Relaxed structures from a DFT study of C on Si's site at the extrinsic stacking fault on (111) in Si (Fd-3m)

They can include metastable forms, forms that only their symmetry keeps from distorting, and reference structures, such as a clean host or a free molecule. Many lattices were held, and may come from another functional. Learned potentials proposed many of the starting structures, and made any amorphous part.

A periodic cell with the fault and a point defect at one site (1 C and 239 Si atoms), relaxed in r2SCAN:
240
Lattice="11.54 -6.6626 0 0 13.3252 0 0 0 31.4439" pbc="T T T"
Si 5.769 -3.331 2.342
Si 9.616 -3.33 2.343
Si 0 0 2.341
Si 3.849 0 2.342
Si 7.693 0 2.344
Si 1.925 3.333 2.342
Si 5.771 3.332 2.342
Si 9.616 3.329 2.342
Si 0 6.661 2.342
Si 3.847 6.663 2.343
Si 7.691 6.663 2.342
Si 1.924 9.992 2.342
Si 7.692 -4.441 3.129
Si 1.924 -1.111 3.127
Si 5.772 -1.111 3.134
Si 9.617 -1.109 3.134
Si 0 2.222 3.127
Si 3.849 2.222 3.129
Si 7.692 2.22 3.134
Si 1.924 5.554 3.134
Si 5.769 5.551 3.134
Si 9.616 5.552 3.127
Si 0 8.881 3.129
Si 3.848 8.883 3.134
Si 7.691 -4.441 5.487
Si 1.925 -1.111 5.485
Si 5.773 -1.112 5.495
Si 9.617 -1.108 5.495
Si 0 2.222 5.485
Si 3.849 2.222 5.487
Si 7.691 2.22 5.495
Si 1.923 5.555 5.495
Si 5.768 5.55 5.495
Si 9.616 5.552 5.485
Si 0 8.881 5.487
Si 3.849 8.882 5.495
Si 9.615 -5.551 6.267
Si 3.846 -2.221 6.279
Si 7.698 -2.223 6.285
Si 1.926 1.112 6.267
Si 5.767 1.108 6.285
Si 9.617 1.115 6.285
Si 0 4.441 6.279
Si 3.843 4.44 6.285
Si 7.694 4.442 6.279
Si 1.924 7.777 6.285
Si 5.774 7.77 6.285
Si 0 11.102 6.267
Si 9.614 -5.551 8.622
Si 3.845 -2.22 8.637
Si 7.702 -2.225 8.647
Si 1.926 1.112 8.622
Si 5.762 1.105 8.647
Si 9.616 1.12 8.647
Si 0 4.439 8.637
Si 3.838 4.437 8.647
Si 7.695 4.443 8.637
Si 1.924 7.782 8.647
Si 5.778 7.767 8.647
Si 0 11.101 8.622
Si 5.771 -3.332 9.419
Si 9.628 -3.341 9.438
Si 0 0 9.379
Si 3.833 -0.005 9.438
Si 7.694 0 9.425
Si 1.912 3.321 9.438
Si 5.77 3.331 9.419
Si 9.62 3.346 9.438
Si 0 6.663 9.419
Si 3.847 6.662 9.425
Si 7.708 6.658 9.438
Si 1.921 10.008 9.438
Si 0 0 11.72
Si 9.633 -3.355 11.802
Si 5.765 -3.329 11.771
Si 3.818 -0.004 11.802
Si 7.693 0 11.78
Si 1.906 3.308 11.802
Si 5.775 3.334 11.771
Si 9.628 3.357 11.802
Si 0 6.657 11.771
Si 3.846 6.662 11.779
Si 7.721 6.659 11.802
Si 1.912 10.02 11.802
Si 7.688 -4.439 12.564
Si 1.87 -1.08 12.63
Si 5.758 -1.107 12.557
Si 9.62 -1.123 12.557
Si 0 2.158 12.631
Si 3.852 2.224 12.564
Si 7.702 2.229 12.557
Si 1.92 5.54 12.557
Si 5.782 5.556 12.557
Si 9.67 5.583 12.631
Si 0 8.877 12.564
Si 3.838 8.892 12.557
Si 7.685 -4.437 14.934
Si 9.634 -1.167 14.926
Si 5.713 -1.097 14.926
Si 3.855 2.226 14.934
Si 7.734 2.263 14.926
Si 1.907 5.496 14.926
Si 5.827 5.566 14.926
Si 0 8.874 14.934
Si 3.806 8.926 14.926
Si 1.645 -0.95 15.035
Si 0 1.899 15.035
Si 9.894 5.712 15.035
Si 9.658 -3.422 15.711
Si 5.756 -3.324 15.711
C -0.001 -0.001 15.709
Si 3.748 0.009 15.711
Si 7.693 0 15.702
Si 1.882 3.241 15.711
Si 5.784 3.339 15.711
Si 9.674 3.411 15.711
Si 0 6.647 15.711
Si 3.846 6.663 15.701
Si 7.791 6.672 15.711
Si 1.866 10.074 15.711
Si 0 0 17.719
Si 5.762 -3.326 18.057
Si 9.612 -3.337 18.052
Si 3.845 0.008 18.052
Si 7.694 0 18.051
Si 1.929 3.326 18.052
Si 5.778 3.336 18.057
Si 9.625 3.33 18.052
Si 0.001 6.654 18.057
Si 3.847 6.663 18.051
Si 7.696 6.67 18.052
Si 1.916 9.992 18.052
Si 9.663 -5.579 18.754
Si 3.838 -2.216 18.835
Si 7.69 -2.222 18.837
Si 1.877 1.084 18.753
Si 5.771 1.114 18.837
Si 9.62 1.108 18.837
Si 0 4.432 18.835
Si 3.85 4.441 18.837
Si 7.702 4.447 18.836
Si 1.921 7.771 18.837
Si 5.769 7.777 18.837
Si 0 11.158 18.754
Si 9.645 -5.568 21.153
Si 3.848 -2.221 21.206
Si 7.696 -2.222 21.209
Si 1.895 1.094 21.153
Si 5.768 1.109 21.209
Si 9.618 1.114 21.209
Si 0.001 4.443 21.206
Si 3.845 4.44 21.209
Si 7.693 4.441 21.207
Si 1.923 7.776 21.209
Si 5.773 7.772 21.209
Si 0 11.137 21.153
Si 5.772 -3.332 21.997
Si 9.621 -3.347 21.975
Si 0 0 21.999
Si 3.831 0.005 21.974
Si 7.694 0 21.998
Si 1.92 3.315 21.974
Si 5.77 3.331 21.997
Si 9.63 3.343 21.975
Si 0.001 6.664 21.997
Si 3.847 6.663 21.998
Si 7.71 6.668 21.975
Si 1.912 10.006 21.974
Si 9.617 -3.34 24.336
Si 3.839 0.005 24.336
Si 1.924 3.322 24.336
Si 9.625 3.336 24.336
Si 7.702 6.667 24.336
Si 1.916 9.999 24.336
Si 5.77 -3.331 24.35
Si 0 0 24.354
Si 7.694 0 24.351
Si 5.771 3.332 24.35
Si 0 6.662 24.35
Si 3.847 6.663 24.351
Si 7.695 -4.442 25.134
Si 1.923 -1.11 25.135
Si 5.765 -1.107 25.128
Si 9.617 -1.117 25.128
Si 0.001 2.221 25.135
Si 3.847 2.221 25.134
Si 7.7 2.225 25.128
Si 1.924 5.545 25.128
Si 5.776 5.556 25.128
Si 9.618 5.553 25.135
Si 0.001 8.884 25.134
Si 3.841 8.887 25.128
Si 7.694 -4.442 27.492
Si 1.924 -1.11 27.493
Si 5.767 -1.109 27.488
Si 9.617 -1.114 27.488
Si 0 2.221 27.493
Si 3.847 2.221 27.492
Si 7.697 2.223 27.488
Si 1.924 5.549 27.488
Si 5.774 5.554 27.488
Si 9.617 5.552 27.493
Si 0 8.884 27.492
Si 3.844 8.885 27.488
Si 9.617 -5.552 28.282
Si 3.847 -2.22 28.281
Si 7.692 -2.22 28.277
Si 1.924 1.111 28.281
Si 5.772 1.112 28.277
Si 9.618 1.108 28.277
Si 0.001 4.441 28.281
Si 3.849 4.443 28.277
Si 7.695 4.442 28.28
Si 1.924 7.771 28.277
Si 5.769 7.775 28.277
Si 0.001 11.104 28.281
Si 9.617 -5.552 30.64
Si 3.847 -2.221 30.639
Si 7.692 -2.22 30.637
Si 1.924 1.111 30.64
Si 5.772 1.111 30.637
Si 9.617 1.109 30.637
Si 0 4.441 30.639
Si 3.848 4.443 30.637
Si 7.694 4.442 30.639
Si 1.924 7.771 30.637
Si 5.769 7.774 30.637
Si 0 11.104 30.64
Si 5.77 -3.331 31.427
Si 9.616 -3.33 31.427
Si 0.001 0 31.427
Si 3.849 0.001 31.427
Si 7.694 0 31.428
Si 1.925 3.333 31.427
Si 5.771 3.332 31.427
Si 9.617 3.33 31.427
Si 0.001 6.662 31.427
Si 3.847 6.663 31.428
Si 7.692 6.663 31.427
Si 1.924 9.992 31.427

A periodic cell with the fault and a point defect at one site (1 C and 239 Si atoms), relaxed in r2SCAN:
240
Lattice="11.54 -6.6626 0 0 13.3252 0 0 0 31.4439" pbc="T T T"
Si 5.77 -3.33 2.345
Si 9.618 -3.333 2.345
Si 3.847 0 2.345
Si 1.924 3.331 2.345
Si 5.77 3.331 2.345
Si 9.615 3.33 2.346
Si 0.001 6.661 2.345
Si 7.692 6.661 2.346
Si 1.924 9.995 2.345
Si 7.696 -0.002 2.351
Si 3.847 6.666 2.351
Si 11.537 6.66 2.351
Si 7.694 -4.442 3.13
Si 1.924 -1.11 3.136
Si 5.77 -1.11 3.136
Si 9.622 -1.114 3.14
Si 0.001 2.22 3.136
Si 3.847 2.22 3.132
Si 7.692 2.22 3.136
Si 9.611 5.549 3.14
Si 1.924 5.551 3.135
Si 5.769 5.551 3.136
Si 0 8.883 3.13
Si 3.847 8.889 3.139
Si 7.693 -4.442 5.486
Si 1.924 -1.108 5.495
Si 5.77 -1.108 5.495
Si 9.627 -1.117 5.501
Si 0.003 2.219 5.495
Si 3.847 2.22 5.489
Si 7.691 2.219 5.495
Si 9.606 5.546 5.501
Si 1.926 5.55 5.495
Si 5.768 5.55 5.495
Si 0 8.883 5.486
Si 3.847 8.895 5.501
Si 3.847 -2.206 6.299
Si 7.695 -2.222 6.275
Si 1.927 1.112 6.284
Si 5.767 1.112 6.284
Si 9.619 1.109 6.274
Si 0.013 4.434 6.299
Si 3.847 4.437 6.284
Si 7.681 4.434 6.3
Si 11.538 4.441 6.274
Si 1.924 7.775 6.275
Si 5.77 7.775 6.274
Si 9.615 7.772 6.274
Si 7.697 -2.222 8.629
Si 1.928 1.113 8.644
Si 5.766 1.113 8.644
Si 9.62 1.107 8.629
Si 3.847 4.436 8.644
Si 11.536 4.44 8.629
Si 1.925 7.776 8.629
Si 5.769 7.776 8.629
Si 9.614 7.77 8.629
Si 3.847 -2.194 8.666
Si 0.024 4.427 8.666
Si 7.67 4.428 8.667
Si 5.771 -3.327 9.417
Si 9.62 -3.335 9.417
Si 7.695 -0.001 9.41
Si 9.613 3.328 9.417
Si 0.005 6.661 9.417
Si 3.847 6.664 9.41
Si 7.689 6.661 9.417
Si 1.923 9.998 9.417
Si -0.001 13.324 9.409
Si 3.847 0.036 9.476
Si 1.955 3.313 9.476
Si 5.739 3.313 9.476
Si 5.771 -3.33 11.768
Si 9.618 -3.334 11.768
Si 7.693 -0.001 11.759
Si 9.615 3.328 11.768
Si 0.002 6.662 11.768
Si 3.846 6.662 11.759
Si 7.691 6.662 11.768
Si 1.922 9.996 11.768
Si -0.001 13.324 11.759
Si 3.847 0.05 11.856
Si 1.967 3.305 11.856
Si 5.726 3.306 11.856
Si 9.617 -1.111 12.548
Si 9.616 5.551 12.548
Si 3.847 8.884 12.548
Si 7.693 -4.442 12.552
Si 1.92 -1.106 12.553
Si 5.773 -1.107 12.553
Si 0.003 2.215 12.553
Si 7.691 2.215 12.553
Si 1.929 5.552 12.553
Si 5.764 5.552 12.553
Si 0 8.883 12.552
Si 3.847 2.221 12.898
Si 7.693 -4.442 14.92
Si 9.631 -1.119 14.919
Si 1.961 -1.018 14.918
Si 5.733 -1.018 14.918
Si 0.099 2.206 14.918
C 3.846 2.22 14.933
Si 7.593 2.206 14.918
Si 1.985 5.473 14.918
Si 5.708 5.472 14.918
Si 9.602 5.543 14.919
Si 0 8.883 14.921
Si 3.847 8.9 14.919
Si 3.847 0.32 15.597
Si 2.2 3.171 15.597
Si 5.492 3.17 15.597
Si 5.757 -3.275 15.697
Si 9.673 -3.349 15.697
Si 7.703 -0.006 15.702
Si 9.56 3.313 15.697
Si 0.043 6.622 15.697
Si 7.65 6.622 15.697
Si 3.846 6.673 15.702
Si 11.53 6.656 15.701
Si 1.937 10.051 15.697
Si 5.77 -3.321 18.043
Si 9.627 -3.337 18.043
Si 0.004 0.002 18.05
Si 7.69 0.002 18.05
Si 3.847 0.064 17.977
Si 1.98 3.299 17.977
Si 5.714 3.299 17.977
Si 9.607 3.326 18.043
Si 0.01 6.657 18.043
Si 3.847 6.658 18.05
Si 7.684 6.657 18.043
Si 1.924 10.005 18.043
Si 3.847 -2.177 18.781
Si 7.701 -2.22 18.831
Si 1.929 1.113 18.841
Si 5.765 1.113 18.841
Si 9.619 1.103 18.831
Si 0.038 4.419 18.781
Si 3.847 4.435 18.841
Si 7.655 4.419 18.78
Si 11.533 4.443 18.83
Si 1.929 7.779 18.831
Si 5.765 7.779 18.831
Si 9.614 7.765 18.83
Si 3.847 -2.199 21.172
Si 7.699 -2.222 21.205
Si 1.925 1.111 21.213
Si 5.769 1.111 21.213
Si 9.62 1.106 21.205
Si 0.02 4.431 21.172
Si 3.847 4.44 21.213
Si 7.674 4.43 21.172
Si 11.535 4.441 21.204
Si 1.926 7.778 21.205
Si 5.768 7.778 21.204
Si 9.614 7.768 21.204
Si 5.765 -3.322 21.982
Si 9.629 -3.331 21.982
Si 3.847 0.004 22.001
Si 7.696 -0.001 21.996
Si 1.927 3.33 22.001
Si 5.767 3.329 22.001
Si 9.606 3.332 21.982
Si 0.006 6.653 21.982
Si 3.847 6.665 21.996
Si 7.689 6.653 21.982
Si 1.93 10.004 21.982
Si -0.001 13.324 21.996
Si 5.767 -3.328 24.341
Si 9.622 -3.33 24.341
Si 9.612 3.333 24.341
Si 0.002 6.658 24.341
Si 7.692 6.658 24.341
Si 1.927 9.998 24.341
Si -0.001 0 24.352
Si 3.847 0 24.356
Si 7.694 -0.001 24.352
Si 1.923 3.331 24.356
Si 5.771 3.331 24.356
Si 3.847 6.663 24.352
Si 7.694 -4.442 25.122
Si 1.923 -1.111 25.139
Si 5.771 -1.111 25.139
Si 9.619 -1.111 25.135
Si 0 2.22 25.139
Si 3.847 2.221 25.142
Si 7.694 2.22 25.139
Si 1.924 5.553 25.139
Si 5.77 5.553 25.139
Si 9.615 5.551 25.135
Si 0 8.884 25.122
Si 3.847 8.885 25.135
Si 7.694 -4.442 27.486
Si 1.923 -1.111 27.497
Si 5.771 -1.111 27.497
Si 9.618 -1.111 27.494
Si 0 2.22 27.497
Si 3.847 2.221 27.501
Si 7.694 2.22 27.497
Si 1.924 5.553 27.497
Si 5.771 5.553 27.497
Si 9.616 5.551 27.494
Si 0 8.883 27.486
Si 3.847 8.884 27.494
Si 9.615 -5.552 28.282
Si 3.847 -2.221 28.284
Si 7.695 -2.222 28.282
Si 1.923 1.11 28.286
Si 5.772 1.11 28.286
Si 9.619 1.11 28.282
Si 0.001 4.442 28.284
Si 3.847 4.443 28.286
Si 7.694 4.442 28.284
Si 1.923 7.775 28.282
Si 5.771 7.775 28.282
Si -0.001 11.103 28.282
Si 9.616 -5.553 30.642
Si 3.847 -2.221 30.642
Si 7.695 -2.222 30.642
Si 1.922 1.109 30.645
Si 5.772 1.109 30.645
Si 9.618 1.11 30.642
Si 0.001 4.441 30.642
Si 3.847 4.443 30.645
Si 7.693 4.441 30.642
Si 1.923 7.774 30.642
Si 5.771 7.774 30.642
Si -0.001 11.103 30.642
Si 5.771 -3.33 31.431
Si 9.618 -3.332 31.431
Si 3.847 0 31.431
Si 7.696 -0.002 31.433
Si 1.924 3.331 31.431
Si 5.771 3.331 31.431
Si 9.616 3.331 31.431
Si 0.002 6.662 31.431
Si 3.847 6.665 31.433
Si 7.693 6.662 31.431
Si 11.538 6.661 31.434
Si 1.924 9.995 31.431

A periodic cell with the fault and a point defect at one site (1 C and 239 Si atoms), relaxed in r2SCAN:
240
Lattice="11.54 -6.6626 0 0 13.3252 0 0 0 31.4439" pbc="T T T"
Si 5.77 -3.331 2.348
Si 9.618 -3.331 2.349
Si 3.847 -0.001 2.348
Si 1.923 3.332 2.348
Si 5.772 3.332 2.347
Si 9.617 3.331 2.348
Si 0.001 6.662 2.348
Si 7.693 6.662 2.348
Si 1.924 9.995 2.348
Si 7.699 -0.003 2.357
Si 3.847 6.668 2.357
Si 11.536 6.66 2.358
Si 7.694 -4.442 3.134
Si 1.924 -1.111 3.138
Si 5.771 -1.111 3.138
Si 9.625 -1.115 3.148
Si 0 2.222 3.138
Si 3.848 2.221 3.13
Si 7.695 2.222 3.138
Si 9.61 5.548 3.148
Si 1.923 5.553 3.138
Si 5.772 5.553 3.138
Si 0.001 8.884 3.134
Si 3.847 8.892 3.148
Si 7.694 -4.442 5.491
Si 1.922 -1.11 5.496
Si 5.772 -1.11 5.496
Si 9.633 -1.12 5.512
Si 0 2.219 5.496
Si 3.847 2.221 5.485
Si 7.694 2.219 5.496
Si 9.601 5.543 5.511
Si 1.925 5.553 5.497
Si 5.769 5.553 5.496
Si 0.001 8.884 5.491
Si 3.847 8.902 5.512
Si 3.847 -2.196 6.313
Si 7.698 -2.222 6.28
Si 1.925 1.111 6.273
Si 5.77 1.111 6.273
Si 9.621 1.108 6.28
Si 0.022 4.43 6.314
Si 3.848 4.441 6.273
Si 7.673 4.429 6.313
Si 11.536 4.441 6.28
Si 1.925 7.778 6.28
Si 5.77 7.777 6.28
Si 9.614 7.77 6.28
Si 7.7 -2.222 8.636
Si 1.93 1.114 8.627
Si 5.765 1.113 8.627
Si 9.62 1.104 8.636
Si 3.847 4.435 8.627
Si 11.533 4.442 8.636
Si 1.927 7.779 8.636
Si 5.767 7.779 8.636
Si 9.613 7.767 8.636
Si 3.847 -2.177 8.686
Si 0.038 4.42 8.686
Si 7.656 4.42 8.685
Si 5.77 -3.321 9.421
Si 9.627 -3.337 9.421
Si 0.004 0.002 9.412
Si 7.691 0.001 9.412
Si 9.607 3.326 9.42
Si 0.01 6.656 9.421
Si 3.847 6.659 9.412
Si 7.685 6.656 9.42
Si 1.924 10.005 9.421
Si 3.847 0.065 9.489
Si 1.98 3.299 9.489
Si 5.714 3.298 9.488
Si 5.757 -3.276 11.768
Si 9.672 -3.349 11.769
Si 7.703 -0.006 11.763
Si 9.56 3.314 11.768
Si 0.042 6.623 11.769
Si 7.65 6.622 11.768
Si 3.846 6.673 11.763
Si 11.531 6.657 11.763
Si 1.936 10.051 11.769
Si 3.847 0.32 11.87
Si 2.2 3.171 11.871
Si 5.491 3.171 11.87
Si 7.693 -4.443 12.546
Si 9.631 -1.119 12.547
Si 1.961 -1.018 12.548
Si 5.733 -1.019 12.548
Si 0.099 2.207 12.548
C 3.846 2.221 12.538
Si 7.593 2.207 12.547
Si 1.984 5.474 12.548
Si 5.708 5.473 12.548
Si 9.603 5.544 12.547
Si 0 8.884 12.545
Si 3.847 8.899 12.547
Si 3.846 2.22 14.572
Si 1.92 -1.107 14.913
Si 5.773 -1.107 14.913
Si 9.617 -1.112 14.918
Si 0.001 2.215 14.913
Si 7.691 2.215 14.912
Si 1.928 5.552 14.913
Si 5.765 5.552 14.913
Si 9.616 5.551 14.918
Si 0 8.883 14.914
Si 3.847 8.884 14.918
Si 7.693 8.882 14.914
Si 3.846 0.049 15.611
Si 1.965 3.306 15.611
Si 5.727 3.306 15.61
Si 5.771 -3.33 15.697
Si 9.617 -3.334 15.697
Si 7.693 -0.001 15.705
Si 9.615 3.328 15.697
Si 0.002 6.662 15.697
Si 3.846 6.662 15.705
Si 7.691 6.662 15.697
Si 1.922 9.995 15.697
Si -0.001 13.324 15.705
Si 5.771 -3.328 18.046
Si 9.62 -3.335 18.047
Si 3.846 0.035 17.989
Si 1.953 3.313 17.989
Si 5.739 3.312 17.989
Si 9.613 3.327 18.047
Si 0.004 6.66 18.046
Si 7.689 6.66 18.047
Si 1.922 9.998 18.046
Si 7.694 -0.001 18.052
Si 3.846 6.663 18.052
Si 11.539 6.661 18.052
Si 3.846 -2.195 18.801
Si 7.697 -2.222 18.837
Si 1.927 1.112 18.823
Si 5.765 1.112 18.823
Si 9.618 1.106 18.837
Si 0.022 4.427 18.801
Si 3.846 4.435 18.823
Si 7.67 4.427 18.801
Si 11.536 4.441 18.837
Si 1.925 7.775 18.837
Si 5.768 7.776 18.837
Si 9.614 7.769 18.837
Si 3.846 -2.209 21.187
Si 7.696 -2.222 21.211
Si 1.926 1.111 21.201
Si 5.767 1.111 21.201
Si 9.618 1.107 21.211
Si 0.011 4.434 21.187
Si 3.846 4.437 21.201
Si 7.682 4.434 21.187
Si 11.537 4.44 21.211
Si 1.924 7.774 21.211
Si 5.769 7.774 21.21
Si 9.614 7.77 21.211
Si 5.765 -3.327 21.992
Si 9.623 -3.331 21.992
Si 0.002 0 21.996
Si 3.846 0.002 21.996
Si 7.691 0 21.996
Si 1.926 3.329 21.997
Si 5.767 3.329 21.997
Si 9.609 3.331 21.992
Si 0.002 6.655 21.992
Si 3.846 6.659 21.996
Si 7.69 6.655 21.992
Si 1.928 9.999 21.992
Si 5.767 -3.33 24.349
Si 9.619 -3.331 24.35
Si 9.613 3.331 24.35
Si 0 6.658 24.35
Si 7.692 6.658 24.35
Si 1.925 9.995 24.35
Si 0 0 24.352
Si 3.846 0 24.354
Si 7.691 0 24.353
Si 1.923 3.33 24.354
Si 5.768 3.33 24.354
Si 3.846 6.66 24.353
Si 1.923 -1.111 25.141
Si 5.769 -1.111 25.141
Si 9.615 -1.111 25.139
Si 0 2.22 25.141
Si 3.846 2.22 25.143
Si 7.692 2.22 25.141
Si 1.923 5.551 25.141
Si 5.769 5.55 25.141
Si 9.617 5.552 25.139
Si -0.001 8.882 25.133
Si 3.846 8.882 25.139
Si 7.693 8.883 25.133
Si 7.693 -4.443 27.494
Si 1.923 -1.111 27.499
Si 5.769 -1.111 27.5
Si 9.616 -1.111 27.498
Si 0 2.22 27.5
Si 3.846 2.22 27.503
Si 7.693 2.22 27.499
Si 1.923 5.551 27.5
Si 5.769 5.551 27.5
Si 9.617 5.552 27.498
Si -0.001 8.883 27.494
Si 3.846 8.882 27.498
Si 9.616 -5.553 28.286
Si 7.693 -2.222 28.287
Si 1.922 1.109 28.29
Si 5.771 1.109 28.29
Si 9.617 1.11 28.286
Si -0.001 4.441 28.287
Si 3.846 4.442 28.29
Si 7.693 4.441 28.286
Si 1.923 7.773 28.286
Si 5.77 7.772 28.287
Si 0 11.103 28.286
Si 3.846 11.103 28.286
Si 9.617 -5.552 30.646
Si 3.847 -2.222 30.645
Si 7.694 -2.221 30.646
Si 1.922 1.109 30.649
Si 5.772 1.109 30.649
Si 9.617 1.11 30.646
Si 0 4.442 30.645
Si 3.847 4.444 30.649
Si 7.694 4.442 30.644
Si 1.923 7.773 30.646
Si 5.77 7.773 30.646
Si 0 11.104 30.646
Si 5.77 -3.331 31.434
Si 9.617 -3.331 31.434
Si 3.847 -0.001 31.434
Si 7.696 -0.002 31.439
Si 1.923 3.332 31.434
Si 5.771 3.332 31.434
Si 9.617 3.331 31.434
Si 0 6.662 31.434
Si 3.847 6.666 31.439
Si 7.694 6.662 31.434
Si 11.538 6.661 31.44
Si 1.924 9.994 31.434

A periodic cell with the fault and a point defect at one site (1 C and 239 Si atoms), relaxed in r2SCAN:
240
Lattice="11.54 -6.6626 0 0 13.3252 0 0 0 31.4439" pbc="T T T"
Si 5.776 -3.335 0
Si 5.765 3.327 0
Si 0 6.668 0
Si 0 0 2.347
Si 7.693 -0.001 2.349
Si 3.847 6.662 2.349
Si 5.779 -3.337 2.361
Si 9.618 -3.333 2.354
Si 3.844 -0.001 2.354
Si 1.922 3.329 2.354
Si 5.761 3.325 2.361
Si 9.617 3.333 2.354
Si 0 6.673 2.361
Si 7.696 6.661 2.354
Si 1.923 9.996 2.354
Si 1.92 -1.109 3.142
Si 5.771 -1.112 3.136
Si 9.618 -1.11 3.136
Si 0 2.217 3.142
Si 7.692 2.221 3.136
Si 1.923 5.553 3.136
Si 5.77 5.551 3.136
Si 9.62 5.554 3.142
Si 3.848 8.883 3.136
Si 7.706 -4.449 3.16
Si 3.835 2.213 3.16
Si 0 8.897 3.16
Si 7.715 -4.455 5.527
Si 1.918 -1.108 5.501
Si 5.77 -1.113 5.491
Si 9.618 -1.109 5.491
Si 0 2.215 5.501
Si 3.824 2.207 5.527
Si 7.691 2.221 5.491
Si 5.769 5.55 5.491
Si 1.921 5.554 5.491
Si 9.621 5.555 5.501
Si 0 8.909 5.527
Si 3.848 8.884 5.491
Si 9.648 -5.571 6.333
Si 3.844 -2.22 6.275
Si 7.696 -2.222 6.278
Si 1.891 1.092 6.334
Si 5.768 1.108 6.278
Si 9.616 1.113 6.279
Si 0 4.439 6.275
Si 3.844 4.441 6.278
Si 7.695 4.443 6.275
Si 1.924 7.775 6.278
Si 5.772 7.771 6.278
Si 0 11.141 6.333
Si 3.837 -2.216 8.628
Si 7.69 -2.22 8.631
Si 5.771 1.111 8.631
Si 9.616 1.108 8.631
Si -0.001 4.431 8.628
Si 3.848 4.442 8.631
Si 7.701 4.446 8.628
Si 1.922 7.771 8.631
Si 5.767 7.774 8.631
Si 9.664 -5.58 8.714
Si 1.875 1.083 8.714
Si -0.001 11.159 8.714
Si 5.762 -3.327 9.403
Si 9.612 -3.337 9.411
Si 3.843 0.006 9.411
Si 7.693 0 9.415
Si 1.927 3.325 9.411
Si 5.777 3.335 9.403
Si 9.624 3.331 9.411
Si -0.001 6.653 9.404
Si 3.846 6.662 9.415
Si 7.696 6.669 9.411
Si 1.915 9.993 9.411
Si -0.001 0 9.751
Si 9.657 -3.421 11.754
Si 5.755 -3.324 11.752
C -0.001 -0.001 11.76
Si 3.748 0.008 11.754
Si 7.692 0 11.766
Si 1.881 3.241 11.754
Si 5.783 3.339 11.752
Si 9.673 3.412 11.754
Si -0.001 6.647 11.752
Si 3.846 6.662 11.766
Si 7.79 6.672 11.754
Si 1.866 10.074 11.754
Si 1.645 -0.951 12.432
Si -0.001 1.9 12.432
Si 9.894 5.712 12.432
Si 7.684 -4.437 12.53
Si 9.633 -1.166 12.54
Si 5.712 -1.098 12.539
Si 3.854 2.225 12.53
Si 7.733 2.264 12.54
Si 1.905 5.496 12.54
Si 5.827 5.565 12.54
Si 0 8.873 12.53
Si 3.807 8.926 12.539
Si 1.87 -1.08 14.836
Si 0 2.159 14.836
Si 9.67 5.582 14.836
Si 7.687 -4.439 14.901
Si 5.758 -1.107 14.908
Si 9.62 -1.123 14.908
Si 3.852 2.224 14.901
Si 7.702 2.23 14.909
Si 1.92 5.54 14.908
Si 5.782 5.555 14.908
Si 0 8.876 14.901
Si 3.838 8.892 14.908
Si 9.633 -3.354 15.663
Si 5.765 -3.329 15.694
Si 0 -0.001 15.744
Si 3.819 -0.003 15.663
Si 7.693 0 15.685
Si 1.907 3.308 15.663
Si 5.774 3.334 15.694
Si 9.628 3.356 15.664
Si 0 6.657 15.694
Si 3.846 6.662 15.685
Si 7.721 6.659 15.663
Si 1.912 10.019 15.663
Si 5.772 -3.332 18.044
Si 9.629 -3.342 18.026
Si 3.833 -0.005 18.026
Si 7.694 0 18.037
Si 1.913 3.321 18.026
Si 5.77 3.33 18.044
Si 9.621 3.345 18.026
Si 0.001 6.663 18.044
Si 3.847 6.662 18.037
Si 7.708 6.657 18.026
Si 1.921 10.008 18.026
Si 0.001 0 18.083
Si 9.615 -5.551 18.844
Si 3.846 -2.22 18.829
Si 7.703 -2.225 18.819
Si 1.926 1.111 18.844
Si 5.763 1.104 18.819
Si 9.616 1.12 18.82
Si 0 4.439 18.829
Si 3.838 4.437 18.82
Si 7.696 4.442 18.829
Si 1.925 7.782 18.82
Si 5.779 7.767 18.819
Si 0.001 11.101 18.844
Si 9.615 -5.552 21.218
Si 3.846 -2.221 21.206
Si 7.698 -2.223 21.2
Si 1.926 1.111 21.218
Si 5.768 1.107 21.2
Si 9.617 1.114 21.2
Si 0.001 4.44 21.206
Si 3.843 4.44 21.2
Si 7.695 4.442 21.206
Si 1.925 7.776 21.2
Si 5.774 7.77 21.2
Si 0.001 11.101 21.218
Si 5.773 -3.333 21.991
Si 9.618 -3.33 22.002
Si 0.001 -0.001 22.005
Si 3.849 -0.002 22.002
Si 7.694 -0.001 21.991
Si 1.924 3.333 22.002
Si 5.769 3.33 21.991
Si 9.616 3.33 22.002
Si 0.001 6.664 21.991
Si 3.848 6.662 21.991
Si 7.693 6.661 22.002
Si 1.926 9.993 22.002
Si 5.771 -3.333 24.35
Si 9.617 -3.331 24.358
Si 0 -0.001 24.361
Si 3.848 -0.002 24.358
Si 7.694 -0.001 24.351
Si 1.924 3.332 24.358
Si 5.769 3.33 24.351
Si 9.616 3.33 24.358
Si 0 6.663 24.351
Si 3.847 6.662 24.351
Si 7.693 6.661 24.358
Si 1.925 9.992 24.358
Si 7.693 -4.442 25.143
Si 1.925 -1.112 25.146
Si 5.772 -1.113 25.143
Si 9.618 -1.109 25.142
Si 0.001 2.222 25.146
Si 3.848 2.22 25.143
Si 7.692 2.22 25.143
Si 1.924 5.554 25.143
Si 5.769 5.55 25.143
Si 9.616 5.551 25.146
Si 0.001 8.882 25.143
Si 3.849 8.882 25.142
Si 7.693 -4.442 27.501
Si 1.925 -1.112 27.505
Si 5.771 -1.112 27.502
Si 9.617 -1.11 27.502
Si 0 2.222 27.505
Si 3.847 2.22 27.501
Si 7.692 2.22 27.502
Si 1.923 5.553 27.502
Si 5.769 5.55 27.502
Si 9.615 5.55 27.505
Si 0 8.882 27.501
Si 3.848 8.882 27.502
Si 9.617 -5.553 28.29
Si 3.849 -2.223 28.294
Si 7.695 -2.222 28.291
Si 1.924 1.11 28.29
Si 5.77 1.109 28.291
Si 9.617 1.111 28.291
Si 0 4.444 28.294
Si 3.846 4.441 28.291
Si 7.691 4.44 28.294
Si 1.924 7.773 28.291
Si 5.771 7.772 28.291
Si 0 11.103 28.29
Si 9.617 -5.553 30.648
Si 7.695 -2.222 30.65
Si 1.924 1.11 30.648
Si 5.769 1.109 30.649
Si 9.617 1.111 30.65
Si 3.845 4.44 30.649
Si 1.924 7.774 30.65
Si 5.772 7.771 30.649
Si 0 11.104 30.648
Si 3.85 -2.223 30.655
Si 0 4.445 30.655
Si 7.69 4.439 30.655
Si 9.618 -3.333 31.439
Si 0 -0.001 31.434
Si 3.846 -0.001 31.439
Si 7.694 -0.001 31.435
Si 1.923 3.33 31.439
Si 9.618 3.332 31.439
Si 3.847 6.662 31.435
Si 7.695 6.662 31.439
Si 1.923 9.994 31.439
